Relaxed structures from a DFT study of the aqueous equilibrium [CeF(H2O)7]²⁺ ⇌ [CeF(OH)(H2O)6]⁺ + H⁺

They can include metastable forms and fragments. Learned potentials proposed many of the starting structures.

A dissolved species with 12 outer waters (1 Ce, 1 F, 33 H and 17 O atoms, charge +1, doublet), relaxed in B3LYP-D4 in a continuum of water:
52
pbc="F F F"
Ce 1.591 1.072 0.682
F 3.419 -0.124 0.131
O 1.484 2.512 -1.365
O 1.173 -0.703 2.464
O -0.056 -0.529 -0.652
O 2.425 2.511 2.126
O -0.799 1.971 1.485
H 1.547 2.164 -2.291
H 1.065 3.409 -1.402
H 0.794 -1.491 2.001
H 0.517 -0.464 3.163
H -0.977 -0.243 -0.753
H -0.082 -1.376 -0.121
H 2.746 3.129 2.791
H -1.562 1.632 0.987
H -0.957 1.681 2.399
O -2.398 -0.791 2.091
H -1.636 -0.683 1.499
H -3.044 -0.107 1.788
O -0.192 -2.918 -4.604
H -0.341 -3.762 -4.149
H -1.081 -2.613 -4.845
O 1.211 -1.132 -3.025
H 0.682 -1.758 -3.573
H 0.671 -0.945 -2.221
O 0.122 -2.684 0.902
H 0.761 -3.35 0.543
H -0.705 -3.147 1.168
O 0.351 4.981 -1.282
H -0.385 5.098 -1.902
H -0.067 4.954 -0.384
O -0.633 4.75 1.256
H -0.749 3.781 1.382
H -1.511 5.132 1.404
O 2.1 -4.228 -0.128
H 1.845 -4.908 -0.77
H 2.555 -3.522 -0.663
O 1.734 1.407 -3.841
H 1.057 1.696 -4.47
H 1.518 0.459 -3.643
O 3.28 -2.215 -1.512
H 2.588 -1.899 -2.138
H 3.381 -1.46 -0.881
O -2.359 -3.537 1.791
H -2.953 -3.854 1.094
H -2.576 -2.583 1.901
O -0.84 -0.17 4.282
H -0.972 0.742 4.585
H -1.532 -0.323 3.596
O -4.135 1.157 1.257
H -4.202 1.236 0.292
H -3.874 2.043 1.556

A dissolved species with 12 outer waters (1 Ce, 1 F, 33 H and 17 O atoms, charge +1, doublet), relaxed in B3LYP-D4 in a continuum of water:
52
pbc="F F F"
Ce 1.61 0.376 0.519
F 3.569 -0.693 0.247
O 1.764 2.082 -1.332
O 0.85 -1.673 1.842
O 0.25 -0.701 -1.314
O 2.222 1.934 2.163
O -0.783 1.036 1.405
H 1.41 1.849 -2.225
H 1.3 2.931 -1.091
H 1.103 -2.535 1.43
H -0.134 -1.685 1.9
H -0.489 -0.178 -1.715
H -0.007 -1.652 -1.349
H 3.106 1.861 2.553
H -1.296 0.202 1.543
H -0.608 1.398 2.312
O -3.769 -0.939 -2.37
H -4.616 -0.574 -2.072
H -3.494 -1.567 -1.659
O 0.39 4.298 -0.621
H -0.479 3.855 -0.498
H 0.754 4.428 0.29
O -2.833 -2.663 -0.418
H -3.404 -3.429 -0.251
H -1.978 -3.033 -0.758
O -0.382 -3.376 -1.299
H 0.298 -3.716 -0.662
H -0.257 -3.871 -2.122
O -1.899 -1.413 1.809
H -2.313 -1.882 1.039
H -2.468 -1.587 2.574
O -1.704 0.858 -2.405
H -1.879 1.541 -1.715
H -2.498 0.269 -2.427
O -1.898 2.719 -0.379
H -1.575 2.127 0.35
H -2.756 3.062 -0.086
O 1.619 4.498 1.812
H 1.054 4.737 2.562
H 1.868 3.537 1.968
O 0.574 1.597 -3.774
H 0.93 0.839 -4.262
H -0.295 1.291 -3.425
O 3.83 -3.158 -0.615
H 4.649 -3.535 -0.261
H 3.809 -2.219 -0.292
O 1.532 -3.976 0.507
H 1.613 -4.83 0.958
H 2.425 -3.78 0.11
O 0.122 2.024 3.768
H 0.164 1.339 4.452
H 1.001 1.974 3.284

A dissolved species with 12 outer waters (1 Ce, 1 F, 39 H and 20 O atoms, charge +1, doublet), relaxed in B3LYP-D4 in a continuum of water:
61
pbc="F F F"
Ce 0.844 0.65 0.652
F 2.029 1.75 2.15
O 0.022 -1.876 -0.33
O 1.014 -1.196 2.549
O 2.727 -0.513 -0.221
O -0.487 2.986 0.545
O 1.445 -1.001 -2.516
O -0.473 0.816 -1.741
O 2.209 2.308 -0.954
O -1.305 0.622 2.164
H 0.382 -1.736 -1.236
H 0.677 -2.467 0.093
H 1.564 -1.906 2.151
H 0.127 -1.597 2.677
H 3.608 -0.104 -0.125
H -0.321 3.411 -0.317
H -1.443 2.761 0.526
H 2.088 -0.816 -1.772
H 1.904 -1.566 -3.176
H -1.393 0.456 -1.669
H 0.057 0.172 -2.258
H 1.577 2.826 -1.508
H 2.636 1.683 -1.562
H -2.07 1.032 1.696
H -1.566 -0.298 2.418
O 2.379 -2.836 0.838
H 2.669 -1.964 0.392
H 3.106 -3.468 0.755
O -3.025 -0.018 -1.298
H -3 -0.89 -0.838
H -3.666 -0.102 -2.043
O -4.817 -0.224 -3.383
H -4.376 -0.325 -4.241
H -5.359 0.575 -3.483
O -0.622 2.072 4.427
H -1.445 2.217 4.916
H -0.893 1.558 3.63
O -2.563 -2.352 0.116
H -2.88 -3.198 -0.236
H -1.601 -2.295 -0.13
O -1.667 -1.992 2.727
H -2.233 -2.284 3.479
H -2.112 -2.273 1.897
O 4.432 3.345 0.306
H 4.9 3.949 -0.29
H 3.598 3.113 -0.166
O 2.765 -2.59 -4.391
H 2.55 -2.353 -5.307
H 2.532 -3.529 -4.323
O -3.061 1.939 0.55
H -3.183 1.262 -0.166
H -3.939 2.281 0.77
O 5.347 0.725 0.234
H 5.959 0.632 -0.511
H 5.112 1.683 0.25
O 0.075 3.407 -2.209
H -0.263 2.478 -2.263
H -0.02 3.801 -3.088
O -3.166 -2.734 4.92
H -3.343 -3.686 4.977
H -4.044 -2.322 4.942

A dissolved species with 12 outer waters (1 Ce, 1 F, 39 H and 20 O atoms, charge +1, doublet), relaxed in B3LYP-D4 in a continuum of water:
61
pbc="F F F"
Ce 0.512 0.137 0.905
F 2.022 0.617 2.609
O -0.729 -1.828 -0.362
O 0.359 -2.1 2.362
O 2.166 -1.042 -0.394
O -0.203 2.527 1.804
O 1.398 0.39 -2.682
O -0.774 1.123 -1.224
O 2.031 1.933 -0.255
O -1.603 0.127 2.392
H -1.483 -1.514 -0.908
H -0.131 -2.299 -0.988
H 0.689 -1.864 3.261
H 1.061 -2.673 1.96
H 3.06 -0.672 -0.361
H 0.545 3.063 2.13
H -0.712 3.068 1.165
H 1.709 -0.18 -1.935
H 1.121 -0.244 -3.38
H -1.533 0.549 -1.473
H -0.062 0.942 -1.892
H 2.096 2.894 -0.034
H 2.009 1.873 -1.223
H -2.02 -0.758 2.441
H -2.313 0.741 2.092
O -3.617 1.698 1.354
H -4.137 2.235 1.97
H -3.132 2.339 0.779
O -4.251 -0.966 0.63
H -3.653 -1.52 1.169
H -4.106 -0.049 0.946
O 2.31 3.215 2.978
H 2.293 2.226 2.93
H 2.354 3.447 3.917
O 2.396 -3.292 1.038
H 2.148 -4.025 0.455
H 2.362 -2.474 0.458
O 1.501 -1.014 4.634
H 1.743 -0.31 3.983
H 0.873 -0.594 5.241
O -2.858 -0.633 -1.656
H -3.473 -0.787 -0.89
H -3.289 -0.992 -2.445
O 2.403 4.516 0.568
H 1.62 5.084 0.503
H 2.418 4.209 1.504
O 1.181 -2.953 -2.044
H 0.989 -2.542 -2.914
H 1.708 -2.275 -1.549
O 0.569 -1.594 -4.437
H -0.369 -1.582 -4.682
H 1.064 -1.776 -5.274
O 2.052 -2.089 -6.687
H 1.731 -2.837 -7.215
H 2.058 -1.34 -7.305
O -1.96 3.29 -0.17
H -1.511 2.617 -0.739
H -2.186 4.038 -0.742
O -2.376 -2.547 2.273
H -2.68 -2.941 3.104
H -1.39 -2.592 2.302
